Relaxed structures from a DFT study of Sc(CH3C(O)CHC(CH2)O)(acac)2 adsorbed on Al/Sc-terminated Al3Sc(111)

They can include metastable forms and reference structures, such as a clean host or a free molecule. Learned potentials proposed many of the starting structures, and made any amorphous part.

A slab (Al84C15H20O6Sc29), relaxed in rev-vdW-DF2 with the first 56 atoms held:
154
Lattice="15.3199 0 0 -7.66 13.2674 0 0 0 27.5" pbc="T T F"
Sc 0 0 6
Al 7.66 0 6
Al 2.736 0.948 6
Al 10.396 0.948 6
Sc 5.471 1.895 6
Al 13.131 1.895 6
Al 0.547 2.843 6
Al 8.207 2.843 6
Al 3.283 3.791 6
Sc 10.943 3.791 6
Al -1.641 4.738 6
Al 6.019 4.738 6
Sc 1.094 5.686 6
Al 8.754 5.686 6
Al -3.83 6.634 6
Al 3.83 6.634 6
Al -1.094 7.581 6
Sc 6.566 7.581 6
Al 1.641 8.529 6
Al 9.301 8.529 6
Sc -3.283 9.477 6
Al 4.377 9.477 6
Al -0.547 10.424 6
Al 7.113 10.424 6
Al -5.471 11.372 6
Sc 2.189 11.372 6
Al -2.736 12.32 6
Al 4.924 12.32 6
Al 6.019 0.316 8.364
Al 13.678 0.316 8.364
Al 1.094 1.264 8.364
Sc 8.754 1.264 8.364
Al 3.83 2.211 8.364
Al 11.49 2.211 8.364
Sc -1.094 3.159 8.364
Al 6.566 3.159 8.364
Al 1.641 4.107 8.364
Al 9.301 4.107 8.364
Sc 4.377 5.054 8.364
Al 12.037 5.054 8.364
Al -0.547 6.002 8.364
Al 7.113 6.002 8.364
Al 2.189 6.95 8.364
Sc 9.848 6.95 8.364
Al -2.736 7.897 8.364
Al 4.924 7.897 8.364
Sc 0 8.845 8.364
Al 7.66 8.845 8.364
Al -4.924 9.793 8.364
Al 2.736 9.793 8.364
Al -2.189 10.74 8.364
Sc 5.471 10.74 8.364
Al 0.547 11.688 8.364
Al 8.207 11.688 8.364
Sc -4.377 12.636 8.364
Al 3.283 12.636 8.364
Sc 12.062 0.646 10.744
Al 7.141 1.58 10.746
Sc 2.224 2.548 10.71
Al 9.843 2.516 10.744
Al 12.617 3.491 10.728
Sc 7.682 4.407 10.713
Al 2.769 5.367 10.737
Sc -2.191 6.308 10.735
Al 0.53 7.289 10.75
Al -1.626 9.139 10.737
Sc 8.762 10.128 10.743
Al -3.823 11.086 10.746
Al 3.748 11.079 10.71
Al 4.361 0.602 10.784
Al -0.52 1.611 10.806
Al 4.933 3.504 10.767
Al -0.009 4.399 10.766
Al 10.384 5.409 10.767
Al 5.464 6.282 10.822
Al 8.207 7.26 10.806
Al -4.411 8.176 10.779
Sc 3.297 8.219 10.782
Al 6.035 9.134 10.758
Al 1.077 10.102 10.755
Sc -1.082 12.011 10.767
Al 6.55 11.973 10.847
Al -6.005 12.988 10.77
Al 1.622 12.975 10.808
Sc 5.482 1.881 13.047
Sc 10.974 3.809 13.025
Sc 1.113 5.693 13.031
Sc -3.289 9.456 13.047
Al 4.415 9.601 13.045
Al 10.368 1.057 13.062
Al 1.542 8.486 13.1
Al -0.631 10.265 13.066
Al 7.164 10.345 13.147
Al -5.329 11.44 13.086
Al 4.785 12.339 13.064
Sc -0.01 0.03 13.222
Al 2.768 0.967 13.229
Al 13.231 1.976 13.187
Al 0.623 2.901 13.194
Al 6.04 4.655 13.18
Al 8.797 5.662 13.243
Al 9.325 8.475 13.23
Al 7.669 0.081 13.326
Al 8.218 2.824 13.283
Al 3.326 3.836 13.261
Al -1.607 4.706 13.257
Al 3.861 6.58 13.277
Al 11.478 6.631 13.29
Al -1.104 7.548 13.287
Sc 6.532 7.513 13.256
Sc 2.071 11.401 13.308
Al -2.721 12.327 13.277
O 4.319 9.112 14.841
O 7.068 11.288 14.766
O 5.006 12.831 14.858
C 13.599 0.653 15.06
C 4.65 7.715 15.075
H 0.109 11.342 15.288
C 0.633 12.316 15.28
O 2.733 11.245 15.368
C 7.778 12.217 15.498
C 14.897 0.212 15.609
H 6.47 6.568 15.573
C 6.054 7.587 15.57
H 11.975 1.978 15.7
H 2.618 7.27 15.79
Sc 4.908 10.904 15.785
H -5.78 10.998 15.784
H 0.013 13.057 15.803
C 1.946 12.173 15.9
C 12.988 1.689 16.018
H 13.613 2.594 16.064
C 3.666 7.154 16.112
H 0.131 0.943 16.202
H 3.86 6.086 16.294
C -6.398 11.729 16.329
C 6.679 8.491 16.425
H -5.758 12.568 16.637
H 8.78 8.857 16.687
H 8.339 7.132 16.764
O 6.173 9.636 16.778
H 12.923 1.259 17.032
C 8.014 8.146 17.031
C 2.334 12.93 17.022
H 3.804 7.7 17.064
H 8.524 11.231 17.23
H 9.278 0.398 17.386
O 4.375 11.811 17.523
C 3.456 12.673 17.813
H 7.945 8.24 18.125
C 11.284 0.11 19.131
H 12.308 0.504 19.213
H 10.562 0.923 19.266
H 3.499 12.648 19.946

A slab (Al84C15H20O6Sc29), relaxed in rev-vdW-DF2 with the first 56 atoms held:
154
Lattice="15.3199 0 0 -7.66 13.2674 0 0 0 27.5" pbc="T T F"
Sc 0 0 6
Al 7.66 0 6
Al 2.736 0.948 6
Al 10.396 0.948 6
Sc 5.471 1.895 6
Al 13.131 1.895 6
Al 0.547 2.843 6
Al 8.207 2.843 6
Al 3.283 3.791 6
Sc 10.943 3.791 6
Al -1.641 4.738 6
Al 6.019 4.738 6
Sc 1.094 5.686 6
Al 8.754 5.686 6
Al -3.83 6.634 6
Al 3.83 6.634 6
Al -1.094 7.581 6
Sc 6.566 7.581 6
Al 1.641 8.529 6
Al 9.301 8.529 6
Sc -3.283 9.477 6
Al 4.377 9.477 6
Al -0.547 10.424 6
Al 7.113 10.424 6
Al -5.471 11.372 6
Sc 2.189 11.372 6
Al -2.736 12.32 6
Al 4.924 12.32 6
Al 6.019 0.316 8.364
Al 13.678 0.316 8.364
Al 1.094 1.264 8.364
Sc 8.754 1.264 8.364
Al 3.83 2.211 8.364
Al 11.49 2.211 8.364
Sc -1.094 3.159 8.364
Al 6.566 3.159 8.364
Al 1.641 4.107 8.364
Al 9.301 4.107 8.364
Sc 4.377 5.054 8.364
Al 12.037 5.054 8.364
Al -0.547 6.002 8.364
Al 7.113 6.002 8.364
Al 2.189 6.95 8.364
Sc 9.848 6.95 8.364
Al -2.736 7.897 8.364
Al 4.924 7.897 8.364
Sc 0 8.845 8.364
Al 7.66 8.845 8.364
Al -4.924 9.793 8.364
Al 2.736 9.793 8.364
Al -2.189 10.74 8.364
Sc 5.471 10.74 8.364
Al 0.547 11.688 8.364
Al 8.207 11.688 8.364
Sc -4.377 12.636 8.364
Al 3.283 12.636 8.364
Al 7.14 1.582 10.746
Sc 2.222 2.556 10.702
Al 12.616 3.494 10.737
Sc 7.681 4.405 10.716
Al 2.772 5.375 10.738
Sc -2.192 6.309 10.738
Al -1.62 9.137 10.737
Al 6.036 9.138 10.738
Sc 8.761 10.11 10.722
Al -3.817 11.074 10.727
Al 3.769 11.077 10.717
Al 4.361 0.609 10.776
Sc 12.078 0.642 10.761
Al -0.523 1.625 10.793
Al 9.85 2.51 10.762
Al 4.932 3.517 10.767
Al -0.008 4.413 10.764
Al 10.382 5.409 10.77
Al 5.468 6.286 10.814
Al 8.208 7.248 10.797
Al 0.532 7.296 10.751
Al -4.403 8.179 10.768
Sc 3.304 8.224 10.796
Al 1.084 10.104 10.753
Sc -1.085 12.011 10.784
Al 6.568 11.972 10.837
Al -5.999 12.971 10.802
Al 1.629 12.982 10.813
Sc 5.482 1.895 13.035
Sc 10.969 3.817 13.041
Sc 1.117 5.712 13.03
Sc -3.296 9.465 13.037
Al 10.39 1.041 13.096
Al 1.539 8.496 13.12
Al 4.388 9.571 13.12
Al -0.625 10.262 13.069
Al 7.092 10.369 13.116
Al -5.39 11.372 13.128
Al 4.842 12.269 13.062
Sc 0.013 0.121 13.197
Al 2.785 0.979 13.172
Al 13.213 1.988 13.231
Al 0.611 2.946 13.173
Al 6.051 4.676 13.209
Al 8.784 5.681 13.249
Sc 6.53 7.541 13.226
Al 9.321 8.493 13.173
Al 7.656 0.099 13.339
Al 8.217 2.825 13.271
Al 3.323 3.844 13.259
Al -1.61 4.724 13.276
Al 3.873 6.587 13.277
Al 11.467 6.642 13.291
Al -1.112 7.553 13.299
Sc 2.082 11.411 13.29
Al -2.763 12.34 13.265
O 8.158 11.585 14.401
O 5.407 12.565 14.819
O 4.174 9.084 14.935
C 13.769 0.539 15.093
C 4.656 7.73 15.123
H -0.072 11.42 15.241
C 0.451 12.393 15.313
O 2.555 11.323 15.398
C -7.007 12.485 15.445
C 15.111 0.268 15.645
H 6.515 6.692 15.649
C 6.072 7.696 15.577
H -4.924 11.982 15.748
H 11.942 1.538 15.759
H 2.692 7.053 15.837
Sc 4.655 10.902 15.855
H -0.184 13.107 15.854
C 1.74 12.217 15.951
C 12.986 1.407 16.081
C 3.75 7.027 16.144
H 13.446 2.404 16.167
C 6.774 8.708 16.214
H 4.051 5.977 16.277
H 8.875 9.152 16.279
C -5.827 12.238 16.327
H 0.145 1.001 16.374
O 6.302 9.915 16.426
H 8.496 7.434 16.573
C 8.157 8.463 16.752
H -6.051 11.384 16.989
H -5.614 13.115 16.951
H 12.991 0.933 17.078
H 3.844 7.541 17.119
C 2.1 12.918 17.122
H 9.031 0.366 17.503
O 4.153 11.809 17.586
H 8.162 8.673 17.833
C 3.218 12.653 17.909
C 11.052 0.062 19.238
H 12.03 0.565 19.271
H 10.26 0.791 19.443
H 3.401 12.568 20.034

A slab (Al84C15H20O6Sc29), relaxed in rev-vdW-DF2 with the first 56 atoms held:
154
Lattice="15.3199 0 0 -7.66 13.2674 0 0 0 27.5" pbc="T T F"
Sc 0 0 6
Al 7.66 0 6
Al 2.736 0.948 6
Al 10.396 0.948 6
Sc 5.471 1.895 6
Al 13.131 1.895 6
Al 0.547 2.843 6
Al 8.207 2.843 6
Al 3.283 3.791 6
Sc 10.943 3.791 6
Al -1.641 4.738 6
Al 6.019 4.738 6
Sc 1.094 5.686 6
Al 8.754 5.686 6
Al -3.83 6.634 6
Al 3.83 6.634 6
Al -1.094 7.581 6
Sc 6.566 7.581 6
Al 1.641 8.529 6
Al 9.301 8.529 6
Sc -3.283 9.477 6
Al 4.377 9.477 6
Al -0.547 10.424 6
Al 7.113 10.424 6
Al -5.471 11.372 6
Sc 2.189 11.372 6
Al -2.736 12.32 6
Al 4.924 12.32 6
Al 6.019 0.316 8.364
Al 13.678 0.316 8.364
Al 1.094 1.264 8.364
Sc 8.754 1.264 8.364
Al 3.83 2.211 8.364
Al 11.49 2.211 8.364
Sc -1.094 3.159 8.364
Al 6.566 3.159 8.364
Al 1.641 4.107 8.364
Al 9.301 4.107 8.364
Sc 4.377 5.054 8.364
Al 12.037 5.054 8.364
Al -0.547 6.002 8.364
Al 7.113 6.002 8.364
Al 2.189 6.95 8.364
Sc 9.848 6.95 8.364
Al -2.736 7.897 8.364
Al 4.924 7.897 8.364
Sc 0 8.845 8.364
Al 7.66 8.845 8.364
Al -4.924 9.793 8.364
Al 2.736 9.793 8.364
Al -2.189 10.74 8.364
Sc 5.471 10.74 8.364
Al 0.547 11.688 8.364
Al 8.207 11.688 8.364
Sc -4.377 12.636 8.364
Al 3.283 12.636 8.364
Al 4.372 0.613 10.746
Sc 12.044 0.615 10.741
Sc 7.632 4.414 10.695
Al 0.073 4.5 10.675
Sc -2.214 6.319 10.74
Al -4.414 8.203 10.732
Al -1.642 9.187 10.721
Al 1.07 10.116 10.749
Sc 8.756 10.081 10.711
Al -0.546 1.595 10.829
Al 7.16 1.577 10.784
Sc 2.192 2.522 10.764
Al 9.85 2.548 10.827
Al 4.906 3.516 10.768
Al 12.548 3.476 10.779
Al 2.754 5.387 10.771
Al 10.365 5.391 10.836
Al 5.441 6.298 10.76
Al 8.22 7.247 10.764
Al 0.546 7.315 10.784
Sc 3.268 8.224 10.769
Al 6.003 9.195 10.782
Al 3.857 11.043 10.76
Al -3.847 11.098 10.756
Sc -1.096 12.015 10.754
Al 6.588 11.978 10.766
Al -5.999 12.93 10.787
Al 1.63 13.009 10.783
Al -1.542 4.691 12.893
Sc 5.459 1.892 13.046
Al -1.16 7.719 12.988
Sc -3.297 9.505 13.016
Sc 2.184 11.382 13.048
Al 13.078 1.837 13.135
Al 0.578 2.959 13.064
Al 8.663 5.715 13.139
Al 3.932 6.577 13.15
Sc 6.555 7.584 13.058
Al 4.945 12.198 13.108
Al 2.745 0.857 13.203
Al 10.329 0.973 13.233
Al 8.184 2.828 13.235
Al 3.348 3.842 13.166
Al 7.111 10.376 13.229
Al -5.452 11.304 13.198
Sc -7.607 13.219 13.196
Al 7.662 0.03 13.3
Al 6.018 4.729 13.283
Sc 1.089 5.823 13.293
Al 11.376 6.713 13.262
Al 9.307 8.498 13.252
Al 1.614 8.6 13.293
Al 4.375 9.488 13.29
Al -0.533 10.427 13.272
Al -2.768 12.337 13.288
Sc 10.978 3.904 13.35
O -2.331 4.601 14.551
O 0.75 2.572 14.869
O 13.562 1.749 14.951
C 11.876 5.471 15.02
C 1.186 1.229 15.122
O 0.146 5.478 15.262
C 1.48 7.432 15.291
H 0.599 8.081 15.448
C 14.063 0.561 15.468
H -2.137 7.168 15.545
C 0.108 0.358 15.576
C 10.946 4.514 15.71
H 9.875 4.737 15.743
H 3.174 1.881 15.759
Sc -0.907 3.614 15.811
C 1.176 6.107 15.832
H 2.369 7.871 15.761
H 4.447 12.948 15.764
C -2.926 6.54 15.989
C 2.364 1.215 16.097
H -7.244 12.701 16.073
H 2.773 0.2 16.206
H -3.76 7.199 16.277
C 5.418 13.036 16.277
H 5.797 12.028 16.493
C 11.436 3.589 16.632
O 12.698 3.461 16.932
C 1.879 5.531 16.908
H -2.534 6.066 16.906
H 2.02 1.566 17.085
H 10.732 1.629 17.125
H 9.444 2.865 17.098
H 12.9 0.297 17.231
H 2.766 6.057 17.261
C 10.491 2.676 17.366
O 0.31 3.816 17.43
C 1.406 4.461 17.674
H 10.628 2.802 18.45
H 2.388 2.967 18.85
C 2.147 4.039 18.912
H 3.071 4.609 19.059
H 1.494 4.168 19.789

A slab (Al84C15H20O6Sc29), relaxed in rev-vdW-DF2 with the first 56 atoms held:
154
Lattice="15.3199 0 0 -7.66 13.2674 0 0 0 27.5" pbc="T T F"
Sc 0 0 6
Al 7.66 0 6
Al 2.736 0.948 6
Al 10.396 0.948 6
Sc 5.471 1.895 6
Al 13.131 1.895 6
Al 0.547 2.843 6
Al 8.207 2.843 6
Al 3.283 3.791 6
Sc 10.943 3.791 6
Al -1.641 4.738 6
Al 6.019 4.738 6
Sc 1.094 5.686 6
Al 8.754 5.686 6
Al -3.83 6.634 6
Al 3.83 6.634 6
Al -1.094 7.581 6
Sc 6.566 7.581 6
Al 1.641 8.529 6
Al 9.301 8.529 6
Sc -3.283 9.477 6
Al 4.377 9.477 6
Al -0.547 10.424 6
Al 7.113 10.424 6
Al -5.471 11.372 6
Sc 2.189 11.372 6
Al -2.736 12.32 6
Al 4.924 12.32 6
Al 6.019 0.316 8.364
Al 13.678 0.316 8.364
Al 1.094 1.264 8.364
Sc 8.754 1.264 8.364
Al 3.83 2.211 8.364
Al 11.49 2.211 8.364
Sc -1.094 3.159 8.364
Al 6.566 3.159 8.364
Al 1.641 4.107 8.364
Al 9.301 4.107 8.364
Sc 4.377 5.054 8.364
Al 12.037 5.054 8.364
Al -0.547 6.002 8.364
Al 7.113 6.002 8.364
Al 2.189 6.95 8.364
Sc 9.848 6.95 8.364
Al -2.736 7.897 8.364
Al 4.924 7.897 8.364
Sc 0 8.845 8.364
Al 7.66 8.845 8.364
Al -4.924 9.793 8.364
Al 2.736 9.793 8.364
Al -2.189 10.74 8.364
Sc 5.471 10.74 8.364
Al 0.547 11.688 8.364
Al 8.207 11.688 8.364
Sc -4.377 12.636 8.364
Al 3.283 12.636 8.364
Sc 2.22 2.551 10.697
Al 12.619 3.49 10.735
Sc 7.671 4.391 10.692
Al 2.784 5.376 10.747
Al 10.388 5.385 10.748
Sc -2.195 6.312 10.746
Al 0.524 7.275 10.747
Al -4.374 8.187 10.736
Al 1.054 10.127 10.742
Al 3.771 11.074 10.7
Sc -1.115 12.007 10.727
Al 4.342 0.603 10.789
Sc 12.061 0.651 10.784
Al -0.532 1.623 10.809
Al 7.149 1.565 10.787
Al 9.839 2.496 10.757
Al 4.923 3.531 10.793
Al -0.002 4.417 10.753
Al 5.508 6.322 10.79
Al 8.236 7.237 10.824
Sc 3.258 8.236 10.825
Al 6.02 9.142 10.794
Al -1.607 9.154 10.77
Sc 8.764 10.08 10.75
Al -3.85 11.091 10.761
Al 6.558 12.037 10.769
Al -6.028 12.974 10.789
Al 1.62 12.983 10.763
Sc 10.971 3.776 13.028
Sc 1.122 5.707 13.045
Sc -3.291 9.474 13.032
Al 7.115 10.467 12.958
Sc 5.475 1.896 13.07
Al 0.611 2.952 13.104
Al 8.823 5.595 13.116
Al 3.909 6.512 13.084
Al 4.357 9.554 13.13
Al -5.421 11.435 13.124
Sc 2.101 11.395 13.126
Al 4.842 12.247 13.076
Al 2.777 0.949 13.197
Al 10.333 0.959 13.172
Al 6.037 4.703 13.224
Al 9.368 8.422 13.246
Al 1.541 8.524 13.242
Al -0.6 10.396 13.183
Al 7.629 0.031 13.258
Sc 15.247 0.074 13.276
Al 13.218 2.003 13.256
Al 8.223 2.824 13.291
Al 3.313 3.8 13.297
Al -1.614 4.723 13.273
Al 11.473 6.639 13.268
Al -1.114 7.576 13.254
Sc 6.672 7.612 13.332
Al -2.766 12.325 13.289
O 7.012 9.685 14.632
O 5.841 12.558 14.632
C 13.784 0.691 15.044
C 8.057 8.681 15.032
O 4.165 9.466 15.059
C 2.836 9.491 15.35
C 2.103 8.271 15.376
H 2.686 7.362 15.539
C -0.168 0.679 15.642
H 11.733 1.257 15.591
H 7.683 6.547 15.616
H -5.743 10.175 15.58
H 0.379 1.625 15.672
C 7.286 7.566 15.677
H 1.121 10.747 15.72
C 2.213 10.749 15.667
H 1.143 8.301 15.898
C 12.752 1.261 16.012
C 9.076 9.286 15.999
Sc 5.776 10.748 16.071
H 13.018 2.306 16.238
H 9.851 8.533 16.215
C 2.853 11.734 16.438
C -7.351 12.933 16.466
H 1.018 12.875 16.631
C 6.35 7.814 16.678
H 2.188 0.701 16.796
O 4.097 11.677 16.778
O 7.295 11.857 16.778
H -5.368 12.185 16.812
H 10.177 0.544 16.902
H 8.588 9.571 16.945
H 12.753 0.684 16.95
H 5.936 5.704 16.968
C 2.032 12.838 17.047
O 6.032 9.012 17.078
C -5.989 13.048 17.096
H 4.563 6.812 17.285
C 5.652 6.682 17.378
H 1.976 12.666 18.135
H -6.095 13.024 18.192
H 5.89 6.716 18.452
